Relaxed point defects in PbS (Fm-3m)

Each is one defect in a periodic cell, named by the atoms that it adds and removes. Nearby atoms may have rearranged, and its site needn't be the most stable one. Unless it was free, the lattice is the bulk crystal's, which may come from another functional.

One interstitial C atom (CPb27S27, charge +4), loosely relaxed in r2SCAN+rVV10:
55
Lattice="8.9121 0 -8.9121 0 8.9121 -8.9121 8.9121 8.9121 0" pbc="T T T"
Pb 11.84 11.836 -17.813
Pb 14.904 14.924 -17.801
Pb 11.811 8.914 -14.923
Pb 8.916 11.829 -14.898
S 11.816 11.82 -14.916
S 8.865 8.883 -14.843
S 14.511 14.488 -14.346
C 13.798 13.785 -12.937
S 14.551 12.427 -12.181
S 12.392 14.49 -12.219
S 9.11 5.928 -11.893
S 11.936 8.786 -11.939
Pb 9.002 8.986 -11.917
S 5.951 9.182 -11.872
Pb 11.667 11.636 -11.859
S 8.83 11.907 -11.887
Pb 14.913 8.981 -11.823
Pb 8.939 14.92 -11.833
Pb 6.451 6.491 -11.385
S 11.912 5.913 -9.044
S 2.982 8.883 -8.96
S 5.937 11.909 -8.994
S 11.87 11.851 -8.999
Pb 8.913 0.007 -8.909
S 8.902 2.947 -8.92
S 8.887 8.845 -8.936
Pb 11.861 8.899 -8.939
S 14.845 8.907 -8.9
Pb 8.924 11.848 -8.902
S 8.907 14.808 -8.92
Pb 11.846 14.821 -8.873
Pb 5.922 2.943 -8.839
Pb 8.986 5.905 -8.843
Pb 5.91 8.989 -8.826
S 5.935 5.931 -8.726
Pb 11.632 5.966 -6.195
Pb 5.965 11.639 -6.157
S 5.86 2.808 -6.056
S 2.813 5.876 -6.095
Pb 8.887 8.9 -5.968
S 11.828 8.855 -5.996
Pb 14.822 8.952 -5.961
Pb 11.801 11.812 -6.031
S 8.831 11.853 -5.954
Pb 8.948 14.826 -5.979
Pb 5.918 5.939 -5.909
S 8.779 5.911 -5.913
S 5.884 8.784 -5.89
S 2.855 2.808 -3.053
Pb 0.063 2.945 -2.99
Pb 5.956 3.028 -2.961
Pb 3.005 5.946 -2.991
S 8.926 8.904 -2.98
Pb 11.866 8.941 -3.005
S 6.161 6.213 -2.756

One interstitial C atom (CPb27S27), relaxed in r2SCAN+rVV10:
55
Lattice="8.9121 0 -8.9121 0 8.9121 -8.9121 8.9121 8.9121 0" pbc="T T T"
C 12.34 11.282 -15.433
Pb 5.965 8.911 -14.861
Pb 17.753 14.827 -14.884
S 9.03 8.969 -14.846
S 14.786 14.893 -14.84
S 11.527 12.336 -14.417
S 11.904 8.975 -11.956
Pb 11.85 5.939 -11.891
S 8.932 5.974 -11.861
S 5.96 8.905 -11.876
Pb 8.908 8.926 -11.925
Pb 14.795 14.811 -11.927
S 8.878 11.91 -11.83
S 14.812 11.865 -11.821
S 11.88 14.906 -11.81
Pb 11.881 11.876 -11.634
S 3.034 8.837 -8.981
Pb 5.971 8.861 -8.967
Pb 11.877 8.889 -8.969
S 8.983 2.958 -8.879
S 5.987 5.91 -8.894
Pb 8.897 5.902 -8.936
S 8.973 8.901 -8.904
S 14.9 8.876 -8.893
Pb 2.979 11.735 -8.882
S 6.032 11.835 -8.917
Pb 8.869 11.87 -8.908
Pb 14.852 11.854 -8.912
Pb 11.853 14.836 -8.941
S 8.952 14.858 -8.881
S 11.922 5.912 -8.805
S 11.96 11.868 -8.8
Pb 8.723 2.993 -5.969
Pb 5.913 5.92 -5.964
Pb 11.868 6.204 -5.997
Pb 8.873 8.935 -5.964
Pb 2.98 8.966 -6.041
S 11.985 9.027 -5.99
Pb 5.822 11.744 -6.03
Pb 2.901 3.041 -5.879
S 5.853 3.006 -5.891
S 2.949 6.03 -5.885
S 8.884 6.019 -5.917
S 6.052 8.866 -5.936
S 8.932 11.908 -5.909
Pb 2.959 0.009 -2.965
S 2.932 2.986 -2.99
Pb 5.914 2.963 -2.982
Pb 8.879 5.917 -3.013
Pb 5.938 8.897 -2.987
Pb 8.883 11.887 -3.004
S 5.944 5.945 -2.94
S 8.929 8.943 -2.945
Pb 5.916 5.901 -0.025
Pb 8.888 8.902 -0.035

One interstitial C atom (CPb27S27, charge -2), loosely relaxed in r2SCAN+rVV10:
55
Lattice="8.9121 0 -8.9121 0 8.9121 -8.9121 8.9121 8.9121 0" pbc="T T T"
S 14.995 14.726 -15.013
S 8.951 8.884 -14.859
S 11.993 11.748 -14.946
Pb 8.994 11.866 -14.852
Pb 14.905 17.781 -14.883
Pb 12.04 14.748 -14.734
C 12.482 14.32 -12.474
S 5.896 8.89 -11.963
S 14.94 11.745 -12.017
Pb 12.014 12.094 -11.981
Pb 14.748 14.755 -12.02
S 8.984 5.91 -11.875
Pb 11.873 5.977 -11.857
Pb 8.972 8.892 -11.88
S 11.832 8.88 -11.879
S 8.895 11.849 -11.906
S 11.482 15.292 -11.436
S 5.862 5.872 -9.004
S 11.83 5.935 -8.975
Pb 5.943 8.845 -8.97
S 14.822 8.873 -8.984
S 5.941 11.802 -9.012
Pb 14.871 11.865 -8.965
S 8.889 2.947 -8.912
Pb 8.964 5.92 -8.942
S 2.927 8.95 -8.874
S 8.883 8.898 -8.917
Pb 11.897 8.892 -8.947
Pb 8.972 11.874 -8.946
S 11.881 11.87 -8.9
S 8.839 14.842 -8.883
Pb 8.951 17.794 -8.926
Pb 2.99 5.925 -8.723
S 6.029 2.867 -6.046
Pb 3.04 2.965 -5.951
Pb 6 5.906 -5.982
S 6.005 8.824 -6.042
Pb 6.04 11.799 -6.023
S 8.992 11.818 -5.963
Pb 0.068 5.91 -5.903
S 8.974 5.889 -5.911
Pb 3.028 8.877 -5.91
Pb 8.993 8.853 -5.92
S 11.926 8.899 -5.935
S 3.04 5.895 -5.847
S 5.877 5.886 -3.068
Pb 3.04 0.176 -3.024
Pb 0.048 2.995 -2.977
S 2.986 3.022 -3
Pb 5.974 2.961 -3.017
Pb 8.757 5.921 -2.981
Pb 5.935 8.875 -3.005
S 8.837 8.92 -2.968
Pb 3.001 2.993 -0.026
Pb 5.932 5.904 -0.05

One interstitial C atom (CPb27S27, charge -1, atomic moments summing to 0.6 μB), loosely relaxed in r2SCAN+rVV10:
55
Lattice="8.9121 0 -8.9121 0 8.9121 -8.9121 8.9121 8.9121 0" pbc="T T T"
C 12.361 11.318 -15.438
Pb 17.784 14.84 -14.871
S 14.811 14.891 -14.852
S 8.974 8.961 -14.826
S 11.485 12.337 -14.396
Pb 11.833 5.934 -11.919
S 5.961 8.886 -11.894
Pb 8.91 8.924 -11.925
S 11.898 8.945 -11.887
Pb 14.781 14.81 -11.947
S 8.912 5.975 -11.837
S 8.854 11.909 -11.807
S 14.804 11.855 -11.85
S 11.876 14.911 -11.781
Pb 11.866 11.877 -11.665
S 3.06 8.814 -8.988
Pb 5.978 8.862 -8.978
S 6.062 11.823 -8.954
S 8.982 2.962 -8.855
S 6.003 5.902 -8.914
Pb 8.913 5.903 -8.923
S 8.985 8.894 -8.889
Pb 11.888 8.907 -8.939
S 14.922 8.863 -8.919
Pb 8.895 11.872 -8.888
Pb 14.86 11.856 -8.928
Pb 11.858 14.839 -8.911
S 8.955 14.865 -8.863
S 11.936 5.926 -8.837
Pb 3.015 11.749 -8.841
S 11.968 11.865 -8.807
Pb 2.993 9.035 -6.056
Pb 5.88 5.929 -5.975
Pb 11.866 6.169 -6.009
S 6.055 8.857 -5.958
Pb 14.848 8.918 -5.967
Pb 8.892 8.951 -5.96
S 11.969 9.01 -5.952
Pb 5.794 11.763 -6.048
Pb 2.913 3.036 -5.897
S 5.852 3 -5.921
Pb 8.739 2.99 -5.949
S 2.945 5.963 -5.87
S 8.861 6.023 -5.893
S 8.931 11.913 -5.896
S 2.927 2.984 -3.005
Pb 5.89 2.959 -2.995
S 5.942 5.94 -2.953
Pb 8.885 5.923 -3.011
Pb 5.918 8.904 -3.007
Pb 11.861 8.938 -2.992
Pb 8.897 11.891 -3.01
S 8.915 8.938 -2.927
Pb 5.916 5.906 -0.03
Pb 8.903 8.911 -0.015

One interstitial C atom (CPb27S27, charge +3, atomic moments summing to 0.6 μB), relaxed in r2SCAN+rVV10:
55
Lattice="8.9121 0 -8.9121 0 8.9121 -8.9121 8.9121 8.9121 0" pbc="T T T"
Pb 14.903 14.889 -17.808
S 8.832 8.876 -14.876
S 11.805 11.818 -14.931
S 14.588 14.599 -14.319
C 14 14.034 -12.738
S 14.642 12.51 -12.095
S 12.422 14.601 -12.146
S 9.183 5.863 -12.023
S 11.875 8.808 -11.968
S 5.848 9.182 -11.97
Pb 9.05 8.972 -11.908
Pb 11.737 11.71 -11.909
S 8.848 11.873 -11.921
Pb 14.935 8.94 -11.803
Pb 8.933 14.888 -11.837
Pb 6.544 6.518 -11.285
S 11.847 5.898 -9.038
S 2.948 8.875 -8.992
S 8.847 8.859 -8.976
S 14.809 8.887 -8.952
S 11.847 11.838 -9.008
S 5.903 11.876 -8.977
S 8.856 14.817 -8.966
S 8.876 2.961 -8.946
Pb 0.007 8.904 -8.907
Pb 11.864 8.891 -8.926
Pb 8.914 11.832 -8.914
Pb 11.845 14.798 -8.898
Pb 5.905 2.95 -8.842
Pb 8.992 5.891 -8.834
Pb 5.916 8.971 -8.776
S 5.799 5.867 -8.65
S 2.815 5.869 -6.097
Pb 11.681 5.908 -6.143
Pb 5.917 11.709 -6.087
S 5.855 2.828 -6.044
Pb 8.894 2.905 -5.995
S 8.785 5.898 -5.977
S 11.802 8.84 -6.021
Pb 2.915 8.882 -6.002
Pb 8.898 8.889 -5.962
S 8.819 11.837 -5.978
Pb 11.81 11.804 -6.018
Pb 8.928 14.8 -5.981
Pb 5.909 0.016 -5.925
Pb 5.898 5.911 -5.877
S 5.856 8.808 -5.948
S 2.867 2.825 -3.059
Pb 0.067 2.947 -3.006
Pb 5.949 3.018 -2.964
Pb 3.039 5.908 -3.015
S 8.872 8.887 -3.014
Pb 11.896 8.923 -3.002
S 6.185 6.192 -2.735
Pb 2.918 2.902 -0.019

One interstitial C atom (CPb64S64, charge +2), relaxed in r2SCAN+rVV10:
129
Lattice="-11.8828 0 11.8828 0 11.8828 11.8828 -11.8828 11.8828 0" pbc="T T T"
Pb -11.887 11.88 0.011
Pb -0.318 2.989 2.931
S -3.075 2.966 2.975
S -5.939 5.956 2.966
S -8.918 8.801 2.969
Pb -5.913 8.882 2.974
Pb -8.901 11.56 2.952
S -11.905 11.856 2.971
S -5.977 2.969 5.929
S -8.909 5.903 5.928
Pb -5.929 5.943 5.945
S -2.966 5.936 5.929
S -11.883 8.896 5.936
S -5.945 8.911 5.934
Pb -2.967 8.91 5.95
S -14.864 11.877 5.939
Pb -11.885 11.882 5.933
Pb -5.959 11.881 5.938
Pb -11.87 17.793 5.926
Pb -14.852 8.914 5.95
Pb -8.915 8.889 5.978
Pb -17.826 11.877 5.954
S -8.92 11.858 5.967
Pb -14.875 14.846 5.977
S -11.902 14.838 5.951
Pb -8.88 14.869 6.256
S -8.913 2.976 8.942
Pb -5.924 2.976 8.885
S -11.884 5.929 8.899
S -5.944 5.949 8.905
Pb -14.855 5.957 8.907
Pb -8.914 5.963 8.889
Pb -2.964 5.957 8.897
Pb -17.815 8.918 8.91
S -14.858 8.913 8.908
Pb -11.899 8.911 8.903
S -8.917 8.909 8.91
Pb -5.931 8.922 8.905
S -2.977 8.914 8.91
Pb -0.015 8.909 8.901
Pb -8.924 11.837 8.925
S -17.838 11.89 8.915
Pb -14.86 11.871 8.908
S -11.891 11.875 8.914
S -5.952 11.897 8.916
Pb -2.976 11.871 8.908
Pb -11.93 14.843 8.926
S -14.863 14.856 8.908
S -11.88 17.816 8.901
S -8.931 14.854 9.009
Pb -8.86 3.037 11.804
S -8.916 5.974 11.848
Pb -8.923 20.762 11.847
S -11.85 2.975 11.932
S -14.86 5.939 11.883
Pb -17.816 5.962 11.867
Pb -11.892 5.953 11.865
Pb -5.918 5.97 11.855
S -17.836 8.918 11.886
Pb -14.859 8.917 11.867
S -11.887 8.913 11.882
Pb -8.92 8.933 11.862
S -5.948 8.921 11.882
Pb -2.971 8.922 11.865
Pb -17.828 11.888 11.878
S -14.865 11.888 11.886
Pb -11.906 11.873 11.875
S -8.926 11.899 11.912
Pb -5.939 11.875 11.874
S -2.983 11.895 11.883
S -11.883 14.848 11.911
Pb -8.919 14.834 11.928
S -17.811 14.862 11.855
Pb -14.836 14.856 11.856
S -5.948 14.86 11.875
S -14.853 17.83 11.877
Pb -11.892 17.823 11.866
S -8.915 17.834 11.875
S -11.883 20.79 11.879
S -20.801 11.946 11.954
C -20.284 15.379 14.331
S -11.835 5.865 14.835
Pb -8.842 6.024 14.78
Pb -11.894 8.9 14.848
S -8.909 8.909 14.844
Pb -17.748 14.914 14.796
S -14.894 14.86 14.841
Pb -14.833 17.847 14.848
S -11.877 17.784 14.843
S -17.797 17.86 14.849
S -14.859 20.794 14.85
Pb -11.927 20.769 14.85
Pb -14.877 5.977 14.852
S -14.859 8.907 14.85
Pb -5.926 8.937 14.855
S -11.913 11.848 14.857
Pb -8.932 11.85 14.862
S -17.894 11.948 14.853
Pb -14.866 11.863 14.852
S -5.973 11.903 14.859
Pb -11.915 14.834 14.874
S -8.962 14.815 14.895
Pb -5.997 14.842 14.85
Pb -8.929 17.772 14.868
Pb -14.876 23.723 14.855
S -21.193 14.443 15.256
S -11.877 8.892 17.812
S -14.865 11.885 17.817
Pb -11.903 11.853 17.838
Pb -14.863 14.847 17.838
S -11.91 14.836 17.841
S -17.882 14.86 17.78
S -20.783 17.746 17.768
Pb -17.812 17.838 17.826
S -14.848 17.812 17.817
Pb -11.894 17.826 17.829
Pb -20.795 20.784 17.831
S -17.831 20.798 17.819
S -8.924 11.849 17.854
Pb -8.94 14.838 17.853
S -11.885 11.882 20.799
Pb -11.903 14.845 20.8
Pb -17.794 14.857 20.818
S -14.867 14.856 20.796
S -17.833 17.823 20.794
Pb -20.801 17.86 20.814
S -20.801 20.791 20.793
Pb -20.804 23.746 20.8
Pb -14.884 14.855 23.726

One interstitial C atom (CPb64S64, charge +1, atomic moments summing to 0.6 μB), relaxed in r2SCAN+rVV10:
129
Lattice="-11.8828 0 11.8828 0 11.8828 11.8828 -11.8828 11.8828 0" pbc="T T T"
S -3.071 2.982 2.981
Pb -0.253 2.961 2.964
S -5.966 5.946 2.984
Pb -8.923 5.962 2.988
Pb -11.886 8.917 2.97
S -8.899 8.9 2.956
Pb -5.925 8.892 2.969
S -11.809 11.933 2.957
Pb -14.844 8.913 5.943
S -11.868 8.933 5.936
Pb -8.907 8.93 5.942
S -5.939 8.914 5.938
Pb -17.806 11.882 5.936
S -14.837 11.891 5.931
Pb -11.862 11.914 5.923
S -8.892 11.955 5.882
Pb -8.926 2.99 5.967
S -5.972 2.977 5.95
Pb -11.898 5.965 5.959
S -8.915 5.977 5.984
Pb -5.937 5.951 5.957
S -2.973 5.954 5.954
Pb -14.87 14.866 5.975
S -11.911 14.869 5.98
Pb -8.877 14.843 6.231
Pb -11.886 2.978 8.915
S -8.899 2.96 8.931
Pb -5.926 2.966 8.894
Pb -14.851 5.943 8.913
S -11.872 5.943 8.933
Pb -8.912 5.947 8.923
S -5.942 5.937 8.925
Pb -2.968 5.947 8.915
S -14.845 8.909 8.909
Pb -11.888 8.915 8.905
S -8.904 8.916 8.912
Pb -5.922 8.908 8.909
S -2.962 8.912 8.909
Pb -0.006 8.912 8.907
S -17.809 11.875 8.904
Pb -14.835 11.872 8.9
S -11.863 11.888 8.907
Pb -8.905 11.852 8.925
S -5.935 11.88 8.906
S -14.847 14.851 8.92
Pb -11.915 14.862 8.935
S -11.88 17.831 8.93
S -8.909 14.862 9.018
S -20.779 11.84 11.833
S -11.824 2.962 11.935
Pb -17.818 5.94 11.882
S -14.85 5.931 11.891
Pb -11.878 5.936 11.906
S -17.815 8.903 11.877
Pb -14.84 8.902 11.87
S -11.866 8.914 11.882
Pb -8.905 8.933 11.854
S -5.938 8.904 11.88
Pb -2.969 8.905 11.872
Pb -17.787 11.855 11.854
S -14.835 11.873 11.873
Pb -11.88 11.884 11.872
S -8.896 11.871 11.869
Pb -5.923 11.869 11.868
S -2.956 11.881 11.881
Pb 0 11.872 11.871
Pb -20.749 14.761 11.852
S -17.766 14.839 11.855
Pb -14.831 14.848 11.886
S -5.915 14.847 11.895
S -11.847 14.856 11.913
Pb -8.911 14.862 11.939
Pb -2.995 14.851 11.866
Pb -17.821 17.815 11.893
S -14.849 17.819 11.896
Pb -11.892 17.83 11.89
S -8.91 17.81 11.924
S -11.874 20.794 11.885
Pb -8.909 20.76 11.867
S -8.906 5.893 11.963
C -20.315 14.266 14.303
Pb -8.889 6.242 14.846
S -14.846 8.916 14.849
Pb -20.733 11.828 14.757
S -17.761 11.855 14.842
Pb -14.831 11.882 14.846
S -11.846 11.908 14.849
S -5.908 11.892 14.846
Pb -17.825 14.767 14.776
Pb -17.788 20.814 14.85
Pb -14.867 5.975 14.862
S -11.908 5.973 14.868
Pb -11.921 8.935 14.854
S -8.904 9.025 14.855
Pb -8.918 11.941 14.862
Pb -2.994 11.862 14.851
S -14.836 14.844 14.852
Pb -11.91 14.871 14.867
S -8.937 14.888 14.895
Pb -5.973 14.866 14.869
S -17.879 17.817 14.855
Pb -14.869 17.819 14.86
S -11.911 17.853 14.872
S -14.844 20.799 14.85
S -21.163 15.278 15.265
Pb -14.846 8.916 17.828
S -11.876 8.931 17.824
Pb -17.812 11.881 17.814
S -14.836 11.896 17.819
Pb -11.883 11.892 17.826
S -8.898 11.917 17.809
S -17.876 14.847 17.819
Pb -14.863 14.861 17.82
Pb -23.761 17.823 17.824
Pb -17.844 17.815 17.809
S -14.858 17.827 17.827
S -17.817 20.799 17.817
S -11.905 14.873 17.852
S -20.8 17.854 17.868
Pb -20.79 20.818 17.86
Pb -14.847 11.875 20.786
S -11.87 11.892 20.79
Pb -8.904 11.866 20.759
Pb -17.789 14.849 20.816
S -14.848 14.851 20.804
S -17.819 17.815 20.802
Pb -20.795 17.863 20.814
S -20.786 20.797 20.793
Pb -17.803 20.78 20.782

One interstitial P atom (PPb27S27, charge -3), relaxed in r2SCAN+rVV10:
55
Lattice="8.9121 0 -8.9121 0 8.9121 -8.9121 8.9121 8.9121 0" pbc="T T T"
S 11.656 11.719 -15.115
S 15.088 15.076 -15.125
S 8.953 8.87 -14.856
Pb 11.897 8.966 -14.845
P 13.357 13.399 -13.317
S 8.964 5.864 -11.904
S 5.892 8.925 -11.929
Pb 8.913 8.904 -11.896
Pb 14.851 8.956 -11.89
S 8.795 11.802 -11.9
Pb 6.053 5.971 -11.784
S 11.833 9.009 -11.842
S 15.122 11.696 -11.652
Pb 11.75 11.999 -11.742
S 11.599 15.097 -11.63
S 11.889 5.88 -8.969
S 14.85 8.87 -8.959
S 5.926 11.817 -9.019
Pb 5.969 2.931 -8.893
S 8.91 2.902 -8.908
S 5.914 5.876 -8.886
Pb 8.925 5.894 -8.906
Pb 2.948 5.952 -8.858
S 2.97 8.871 -8.875
Pb 5.929 8.915 -8.907
S 8.91 8.865 -8.914
Pb 11.898 8.906 -8.905
Pb 8.908 11.858 -8.902
S 8.903 14.791 -8.911
Pb 8.916 17.795 -8.91
S 11.895 11.812 -8.795
Pb 8.896 2.935 -5.963
S 5.953 3.022 -5.956
Pb 0.054 5.947 -5.964
Pb 11.816 5.961 -6.016
S 5.985 8.994 -5.99
Pb 6.033 12.018 -6.02
Pb 5.941 0.032 -5.944
Pb 3.007 2.995 -5.907
S 8.874 5.88 -5.931
S 2.99 5.955 -5.93
Pb 5.936 5.971 -5.932
Pb 8.918 8.911 -5.925
S 11.919 8.944 -5.907
S 9.022 11.814 -5.935
Pb 2.972 0.033 -2.97
S 2.979 3.032 -2.98
Pb 5.916 2.987 -2.998
S 5.904 5.934 -3.02
Pb 2.988 5.974 -2.985
S 8.863 8.862 -2.974
Pb 0.041 2.925 -2.95
Pb 8.85 5.948 -2.945
Pb 5.966 5.95 -0.062
Pb 2.953 2.93 -0.035

One interstitial P atom (PPb27S27, charge -1), relaxed in r2SCAN+rVV10:
55
Lattice="8.9121 0 -8.9121 0 8.9121 -8.9121 8.9121 8.9121 0" pbc="T T T"
S 11.931 11.794 -14.971
S 14.968 14.799 -14.962
Pb 6.034 8.898 -14.882
S 8.923 8.902 -14.922
Pb 9.021 11.864 -14.866
P 12.461 14.352 -12.462
S 14.936 11.784 -11.972
S 9.063 5.892 -11.934
S 11.871 8.754 -11.941
S 5.982 8.922 -11.942
Pb 9.001 8.865 -11.888
S 8.928 11.835 -11.946
Pb 5.989 11.862 -11.894
Pb 6.132 5.979 -11.84
Pb 11.934 11.763 -11.837
S 11.212 15.32 -11.159
S 11.772 5.94 -9.061
S 8.884 2.925 -8.953
S 5.84 5.908 -8.986
Pb 8.959 5.91 -8.956
S 8.896 8.891 -8.972
Pb 11.913 8.872 -8.959
S 14.842 8.9 -8.967
S 5.94 11.832 -8.99
Pb 8.997 17.774 -8.953
Pb 5.999 2.939 -8.925
Pb 5.967 8.901 -8.91
S 2.968 8.971 -8.91
Pb 3.024 11.847 -8.917
Pb 8.956 11.868 -8.913
S 11.871 11.873 -8.939
Pb 5.971 14.831 -8.901
S 8.773 14.823 -8.905
Pb 3.036 5.862 -8.6
Pb 11.927 5.993 -6.143
S 5.981 2.917 -6.023
S 8.999 5.918 -5.977
S 5.967 8.88 -6.019
S 11.881 8.934 -6.031
S 8.94 11.847 -6.002
Pb 3.052 2.961 -5.918
Pb 0.042 5.92 -5.935
Pb 5.994 5.931 -5.944
Pb 3.037 8.908 -5.945
Pb 8.964 8.905 -5.939
Pb 5.999 11.879 -5.931
S 3.069 5.903 -5.802
Pb 3.109 0.072 -3.061
S 5.852 5.894 -3.075
Pb 0.053 2.928 -2.976
S 2.999 2.875 -3.037
Pb 2.983 5.892 -2.961
Pb 8.664 5.862 -3.045
Pb 5.982 8.907 -2.979
S 8.849 8.923 -3.04

One interstitial P atom (PPb27S27, charge +1), loosely relaxed in r2SCAN+rVV10:
55
Lattice="8.9121 0 -8.9121 0 8.9121 -8.9121 8.9121 8.9121 0" pbc="T T T"
Pb 14.82 14.837 -17.801
P 12.427 12.609 -15.529
Pb 5.977 8.889 -14.865
Pb 17.799 14.872 -14.851
S 8.882 8.892 -14.845
S 15.011 14.893 -14.831
S 11.488 11.258 -14.356
S 11.868 14.847 -11.953
S 8.899 5.923 -11.856
Pb 5.981 5.956 -11.879
Pb 11.878 5.986 -11.858
S 5.938 8.914 -11.855
Pb 8.891 8.935 -11.901
Pb 14.813 8.923 -11.879
Pb 5.966 11.894 -11.856
S 14.808 11.885 -11.863
Pb 17.782 11.883 -11.904
S 11.884 8.901 -11.818
S 8.866 11.865 -11.85
Pb 11.904 11.895 -11.64
S 11.903 5.977 -9.058
Pb 11.85 8.872 -8.97
Pb 5.919 2.977 -8.892
S 8.943 2.962 -8.907
S 5.955 5.947 -8.887
Pb 8.912 5.944 -8.943
Pb 5.94 8.919 -8.93
S 8.922 8.908 -8.894
S 14.869 8.92 -8.893
Pb 17.76 8.896 -8.937
S 6.01 11.889 -8.927
Pb 8.858 11.878 -8.934
S 8.928 14.845 -8.901
Pb 11.871 14.832 -8.941
S 2.987 8.935 -8.831
S 11.932 11.882 -8.813
Pb 8.745 2.96 -5.963
S 3.102 5.751 -6.049
Pb 2.989 8.596 -6.028
Pb 8.827 8.95 -5.97
S 5.89 2.948 -5.922
Pb 5.975 5.934 -5.927
S 9.01 5.951 -5.92
S 5.872 8.915 -5.918
S 11.857 8.917 -5.892
Pb 11.868 11.823 -5.934
Pb 6.096 11.926 -5.904
S 9.025 11.907 -5.931
Pb 11.758 6.162 -5.8
S 2.925 2.996 -3.09
S 5.932 5.941 -2.951
S 8.928 8.897 -2.969
Pb 2.946 0.035 -2.947
Pb 8.849 5.947 -2.928
Pb 2.865 2.955 -0.241

One interstitial P atom (PPb27S27, charge +3), loosely relaxed in r2SCAN+rVV10:
55
Lattice="8.9121 0 -8.9121 0 8.9121 -8.9121 8.9121 8.9121 0" pbc="T T T"
Pb 14.913 14.91 -17.793
S 11.639 11.598 -15.095
S 8.789 8.823 -14.884
Pb 8.884 11.772 -14.926
S 14.807 14.857 -14.351
P 13.571 13.59 -13.168
S 9.171 5.911 -11.951
S 11.869 8.879 -11.983
Pb 9.014 8.95 -11.891
S 5.909 9.253 -11.913
Pb 11.691 11.648 -11.875
S 8.911 11.883 -11.926
S 14.877 12.547 -11.861
S 12.394 14.86 -11.93
Pb 14.957 9.011 -11.779
Pb 8.947 14.906 -11.827
Pb 6.445 6.471 -11.382
S 11.834 11.822 -9.057
S 8.839 2.941 -8.985
S 11.846 5.886 -8.982
S 2.934 8.828 -9.033
S 8.841 8.837 -8.981
Pb 8.952 5.877 -8.876
Pb 0.021 8.891 -8.892
Pb 11.892 8.874 -8.918
S 14.807 8.902 -8.914
Pb 2.9 11.77 -8.937
Pb 8.922 11.832 -8.903
S 5.895 11.887 -8.915
S 8.878 14.808 -8.942
Pb 11.886 14.776 -8.879
Pb 5.915 2.97 -8.807
Pb 5.933 8.953 -8.813
S 5.873 5.914 -8.661
Pb 11.618 5.907 -6.208
Pb 5.954 11.651 -6.135
S 5.794 2.941 -5.972
S 2.89 5.771 -6.025
S 8.845 5.886 -5.976
S 11.785 8.735 -6.037
Pb 2.896 8.842 -6.017
S 5.84 8.877 -5.953
S 8.77 11.818 -5.988
Pb 11.836 11.794 -5.993
Pb 5.911 0.08 -5.868
Pb 5.904 5.925 -5.878
Pb 8.908 8.875 -5.937
Pb 8.947 14.774 -5.94
S 2.94 2.941 -3.115
Pb 3.043 0.076 -3.001
Pb 0.102 2.969 -3
Pb 5.955 3.068 -2.961
Pb 3.037 5.924 -3.012
S 8.91 8.901 -3.017
S 6.147 6.222 -2.772

One interstitial P atom (PPb27S27, atomic moments summing to 0.7 μB), loosely relaxed in r2SCAN+rVV10:
55
Lattice="8.9121 0 -8.9121 0 8.9121 -8.9121 8.9121 8.9121 0" pbc="T T T"
Pb 14.817 14.826 -17.807
P 12.45 12.541 -15.493
Pb 17.805 14.867 -14.856
Pb 14.861 17.794 -14.869
S 8.854 8.885 -14.833
S 14.988 14.899 -14.847
S 11.386 11.289 -14.301
Pb 5.952 5.953 -11.904
Pb 11.871 5.969 -11.871
S 5.941 8.908 -11.866
Pb 8.903 8.931 -11.91
Pb 14.807 8.914 -11.889
Pb 5.948 11.886 -11.869
S 14.811 11.889 -11.888
S 11.875 14.866 -11.919
S 8.886 5.933 -11.843
S 11.881 8.895 -11.793
S 8.849 11.875 -11.825
Pb 11.899 11.909 -11.639
S 11.909 5.989 -9.031
S 6.036 11.895 -8.964
S 8.951 2.966 -8.884
Pb 8.923 5.94 -8.931
S 5.978 5.959 -8.92
S 2.992 8.908 -8.857
Pb 5.941 8.912 -8.942
S 8.927 8.901 -8.887
Pb 11.863 8.87 -8.946
S 14.889 8.919 -8.913
Pb 17.783 8.892 -8.914
Pb 8.879 11.879 -8.924
Pb 14.837 11.883 -8.903
Pb 11.88 14.823 -8.918
S 8.934 14.858 -8.901
S 11.946 11.876 -8.825
S 5.881 2.953 -5.953
Pb 8.71 2.976 -5.959
S 3.058 5.811 -6.009
Pb 5.936 5.92 -5.957
Pb 3.003 8.633 -6.027
Pb 8.873 8.941 -5.954
S 8.96 5.961 -5.914
S 5.902 8.9 -5.929
S 11.858 8.954 -5.885
Pb 11.882 11.843 -5.948
Pb 6.098 11.882 -5.91
S 9.04 11.912 -5.906
Pb 11.771 6.134 -5.839
S 2.925 3.004 -3.102
S 5.94 5.95 -2.966
Pb 11.858 8.94 -2.981
Pb 8.9 11.888 -2.997
Pb 8.867 5.948 -2.941
S 8.909 8.902 -2.947
Pb 2.894 2.935 -0.209
